Relaxed structures: MnTcF6

In MnTcF6, the spins of the Mn atoms were started parallel, alternating in sign from one plane of Mn to the next, or absent. The atoms, the lattice and the sizes of the moments relaxed in each state.

MnTcF6 (Fm-3m), spins ferromagnetic, unstable to distortion according to a learned potential, relaxed in PBEsol+U (Quantum ESPRESSO):
{"group": "Fm-3m", "cell": {"a": 8.066}, "sites": [["F", "24e", 0, 0, 0.2604], ["Mn", "4a", 0, 0, 0], ["Tc", "4b", 0, 0, 0.5]]}

MnTcF6 (Fm-3m), spins ferromagnetic, unstable to distortion according to a learned potential, relaxed in r2SCAN (VASP):
{"group": "Fm-3m", "cell": {"a": 8.036}, "sites": [["F", "24e", 0, 0, 0.2585], ["Mn", "4a", 0, 0, 0], ["Tc", "4b", 0, 0, 0.5]]}

MnTcF6 (Fm-3m), spins ferromagnetic, unstable to distortion according to a learned potential, relaxed in r2SCAN0 (VASP):
{"group": "Fm-3m", "cell": {"a": 8.027}, "sites": [["F", "24e", 0, 0, 0.2605], ["Mn", "4a", 0, 0, 0], ["Tc", "4b", 0, 0, 0.5]]}

MnTcF6 (started in Fm-3m), spins alternating (001) planes, relaxed in PBEsol (VASP):
{"group": "I4/mmm", "cell": {"a": 5.644, "c": 8.033}, "sites": [["F", "4e", 0, 0, 0.258], ["F", "8h", 0.2425, 0.2425, 0.5], ["Mn", "2a", 0, 0, 0], ["Tc", "2b", 0, 0, 0.5]]}

MnTcF6 (started in Fm-3m), spins alternating (001) planes, relaxed in r2SCAN (VASP):
{"group": "I4/mmm", "cell": {"a": 5.678, "c": 8.055}, "sites": [["F", "4e", 0, 0, 0.2583], ["F", "8h", 0.2417, 0.2417, 0.5], ["Mn", "2a", 0, 0, 0], ["Tc", "2b", 0, 0, 0.5]]}

MnTcF6 (started in Fm-3m), spins alternating (111) planes, relaxed in PBEsol (VASP) (doubtful: a missing or small moment may come from starting with too little spin, or none):
{"group": "R-3m", "cell": {"a": 5.64, "c": 13.803}, "sites": [["F", "18h", 0.01, 0.505, 0.2476], ["Mn", "3a", 0, 0, 0], ["Tc", "3b", 0, 0, 0.5]]}

MnTcF6 (started in Fm-3m), spins alternating (111) planes, relaxed in r2SCAN (VASP) (doubtful: a missing or small moment may come from starting with too little spin, or none):
{"group": "R-3m", "cell": {"a": 5.669, "c": 13.883}, "sites": [["F", "18h", 0.0109, 0.5055, 0.2473], ["Mn", "3a", 0, 0, 0], ["Tc", "3b", 0, 0, 0.5]]}

MnTcF6 (Fm-3m), no spin, relaxed in PBEsol (VASP):
{"group": "Fm-3m", "cell": {"a": 7.655}, "sites": [["F", "24e", 0, 0, 0.2446], ["Mn", "4a", 0, 0, 0], ["Tc", "4b", 0, 0, 0.5]]}

MnTcF6 (Fm-3m), no spin, relaxed in PBEsol+U (Quantum ESPRESSO):
{"group": "Fm-3m", "cell": {"a": 7.707}, "sites": [["F", "24e", 0, 0, 0.2501], ["Mn", "4a", 0, 0, 0], ["Tc", "4b", 0, 0, 0.5]]}

MnTcF6 (Fm-3m), no spin, relaxed in r2SCAN (VASP):
{"group": "Fm-3m", "cell": {"a": 7.696}, "sites": [["F", "24e", 0, 0, 0.2451], ["Mn", "4a", 0, 0, 0], ["Tc", "4b", 0, 0, 0.5]]}
